Relaxed structures from a DFT study of an O vacancy near the interface of amorphous HfO2 on amorphous Al2O3

They can include metastable forms and reference structures, such as a clean host or a free molecule. Learned potentials proposed many of the starting structures, and made any amorphous part.

A reaction's end (Al52H2Hf40O157, charge +2), relaxed in HSE06:
251
Lattice="11 0 0 0 11 0 0 0 23.3476" pbc="T T T"
Al 3.279 7.188 0.03
O 0.726 4.558 0.139
Hf 0.009 6.59 0.206
Hf 1.167 9.525 0.334
Hf 4.672 2.344 0.447
O 2.393 0.198 0.547
O 9.651 3.124 0.506
O 3.723 5.486 0.544
O 7.055 7.329 0.629
Hf 8.153 1.88 0.811
Hf 4.488 10.021 1.02
O 9.973 8.233 1.133
Hf 8.026 8.993 1.1
O 1.671 7.621 1.203
O 4.37 7.843 1.369
O 8.515 0.011 1.522
O 7.428 5.039 1.514
O 0.946 1.96 1.663
Hf 5.322 5.862 1.852
O 4.377 1.175 2.02
O 5.044 3.789 1.965
O 10.181 5.685 1.998
O 6.25 9.834 1.953
Hf 0.06 3.795 2.104
O 0.82 9.844 2.343
Hf 2.308 0.74 2.719
O 7.047 1.801 2.651
O 3.376 9.938 2.68
O 1.632 4.41 3.037
Hf 2.845 7.993 3.102
Hf 10.643 8.282 3.103
Hf 8.409 5.273 3.209
O 8.416 9.028 3.184
O 3.88 6.29 3.366
Hf 7.365 10.926 3.412
O 9.507 3.501 3.462
O 6.613 6.468 3.515
Hf 5.228 2.636 3.647
O 1.138 7.137 3.763
O 3.392 1.874 4.085
O 9.378 6.908 4.177
O 7.081 4.042 4.34
O 8.962 0.639 4.44
O 1.203 0.843 4.405
O 4.481 4.247 4.602
Hf 2.554 5.109 4.592
Hf 7.517 7.921 4.767
O 10.723 9.134 4.92
Hf 8.36 2.574 4.992
O 3.131 8.454 5.01
O 6.412 1.6 5.122
O 6.76 9.852 5.168
Hf 10.704 0.069 5.404
O 1.806 3.461 5.546
Hf 5.711 5.578 5.582
O 5.688 7.619 5.746
O 4.145 0.169 5.875
O 7.694 6.093 5.887
Hf 2.549 1.533 6.003
Hf 10.489 7.108 6.042
O 10.012 4.992 6.138
O 1.311 5.983 6.131
O 10.234 2.069 6.211
Hf 4.484 9.198 6.177
O 8.702 8.433 6.298
O 3.841 5.692 6.642
O 4.142 2.732 6.763
O 1.303 10.947 6.775
O 8.094 3.171 6.888
Hf 0.612 4.032 7.028
Hf 5.505 1.212 7.111
O 0.831 8.171 7.324
Hf 7.748 9.884 7.251
O 9.751 10.665 7.307
O 6.186 4.91 7.484
Hf 8.37 5.072 7.486
O 7.563 0.861 7.558
Hf 2.425 6.887 7.724
O 5.736 10.101 7.706
O 1.554 2.311 7.821
O 9.676 6.749 7.867
O 3.607 8.591 7.933
Hf 9.315 1.774 8.014
Hf 4.469 4.137 8.206
O 3.732 0.66 8.33
Hf 0.489 9.915 8.281
O 1.867 4.973 8.36
O 10.091 3.698 8.527
O 5.649 2.534 8.738
O 8.155 9.152 9.092
O 10.697 0.786 9.413
O 4.104 5.91 9.4
Hf 2.332 1.498 9.482
Hf 4.29 10.035 9.52
O 8.409 5.543 9.606
Hf 9.194 7.525 9.662
O 1.92 10.262 9.662
O 1.715 7.021 9.829
O 8.275 2.482 9.87
O 3.174 3.331 9.876
O 10.776 8.714 9.903
O 5.744 8.568 10.117
O 6.062 0.124 10.18
Hf 2.283 5.123 10.384
Hf 9.431 4.022 10.522
Hf 6.423 2.135 10.554
O 3.751 0.635 10.838
O 0.504 4.341 10.911
Hf 4.716 7.057 10.922
O 5.905 4.005 11.018
O 3.471 8.696 11.036
Hf 7.235 9.703 10.968
H 10.578 6.397 11.186
Hf 1.446 8.565 11.236
Hf 10.36 0.534 11.38
O 8.305 7.958 11.4
H 9.914 6.476 11.543
O 8.398 0.284 11.637
O 1.499 1.525 11.625
O 10.126 2.498 11.843
O 3.252 6.029 11.974
Al 0.76 3.077 12.147
O 6.246 6.539 12.147
O 8.54 4.75 12.243
O 0.144 9.913 12.176
Al 6.734 4.827 12.274
Al 2.972 0.682 12.359
O 6.697 2.03 12.647
O 1.103 7.325 12.882
O 6.784 9.286 12.925
Al 7.464 7.595 12.992
O 2.251 10.339 13.249
Al 8.267 1.282 13.343
O 1.708 3.691 13.372
O 4.336 0.657 13.504
Al 2.79 6.59 13.629
O 9.965 0.558 13.673
O 8.937 7.32 13.914
Al 0.508 10.466 13.937
O 6.823 4.565 14.005
O 3.628 8.181 13.975
Al 5.736 1.553 14.076
Al 8.739 4.531 14.108
O 8.916 2.752 14.207
Al 10.718 7.178 14.163
Al 3.683 10.02 14.329
O 10.52 5.359 14.368
O 4.439 5.789 14.447
O 7.099 0.472 14.531
Al 6.808 9.698 14.681
O 6.642 7.543 14.754
O 0.227 8.958 14.875
O 0.909 0.983 14.997
Al 10.338 1.943 15.026
Al 1.327 4.248 14.967
Al 4.875 7.461 15.026
Al 5.479 4.555 15.139
O 1.979 5.983 15.106
O 5.168 9.606 15.348
O 5.321 2.727 15.383
Al 8.254 7.355 15.737
O 8.214 9.271 15.702
O 10.916 3.453 15.771
O 8.454 5.265 15.825
O 3.197 10.953 15.766
Al 2.258 1.425 16.039
O 2.504 3.255 15.959
O 10.049 7.157 16.21
O 9.501 1.14 16.339
Al 10.271 5.156 16.359
Al 0.124 8.489 16.589
Al 9.005 10.474 16.646
O 4.26 7.309 16.674
O 5.846 4.935 16.88
Al 2.385 6.349 16.852
Al 4.361 10.384 17.026
Al 5.566 2.408 17.197
O 0.797 5.498 17.255
O 1.658 7.958 17.256
O 7.279 2.972 17.401
Al 7.631 4.857 17.373
O 7.378 7.151 17.415
O 10.405 9.838 17.513
O 5.398 0.725 17.572
Al 8.536 1.8 17.634
O 2.538 1.61 17.745
Al 2.584 3.44 17.774
Al 5.627 7.63 17.766
O 7.955 0.131 17.864
O 9.615 4.548 17.995
O 3.209 5.219 17.966
O 5.464 9.331 17.986
O 2.955 10.15 18.196
O 4.442 3.199 18.401
Al 4.923 5.007 18.472
Al 2.145 8.743 18.742
Al 6.633 10.418 18.747
O 1.203 3.579 18.935
Al 0.206 5.057 18.957
O 7.607 5.224 19.131
O 9.182 2.164 19.187
O 5.35 6.633 19.163
Al 10.7 10.467 19.215
Al 2.694 0.579 19.253
Al 7.939 7.092 19.288
O 0.86 0.713 19.525
O 9.637 7.148 19.535
O 7.459 8.955 19.496
Al 8.828 3.958 19.624
O 0.667 9.079 19.649
O 1.07 6.331 19.92
O 3.043 7.976 19.993
O 6.66 0.515 20.209
Al 0.996 2.37 20.199
O 2.75 2.044 20.301
O 5.325 4.489 20.272
Al 3.957 3.275 20.413
Al 10.98 7.652 20.443
O 9.444 10.831 20.373
Al 8.263 1.349 20.549
O 10.299 4.313 20.553
O 3.773 10.687 20.558
Al 2.642 6.356 20.776
O 7.837 3.118 20.883
Al 5.702 6.154 20.981
O 2.945 4.587 21.129
O 7.236 7.066 21.059
Al 7.2 8.812 21.227
Al 3.967 8.929 21.194
Al 5.244 0.369 21.329
O 5.025 2.324 21.487
O 5.622 9.438 21.641
Al 6.373 3.543 21.661
O 4.299 7.012 21.734
O 0.463 2.456 21.905
Al 9.542 10.668 22.118
O 0.079 8.169 22.167
O 8.506 1.069 22.323
Al 10.354 3.911 22.339
O 6.344 5.152 22.402
O 1.907 6.399 22.428
O 8.359 9.383 22.451
O 9.404 5.596 22.711
O 3.092 8.999 22.825
Al 2.48 4.605 22.899
O 0.069 10.997 22.89
O 5.157 0.444 23.098
O 2.797 2.845 23.249
Al 1.318 1.585 23.271
O 6.613 2.768 23.317
Al 7.724 5.84 23.26
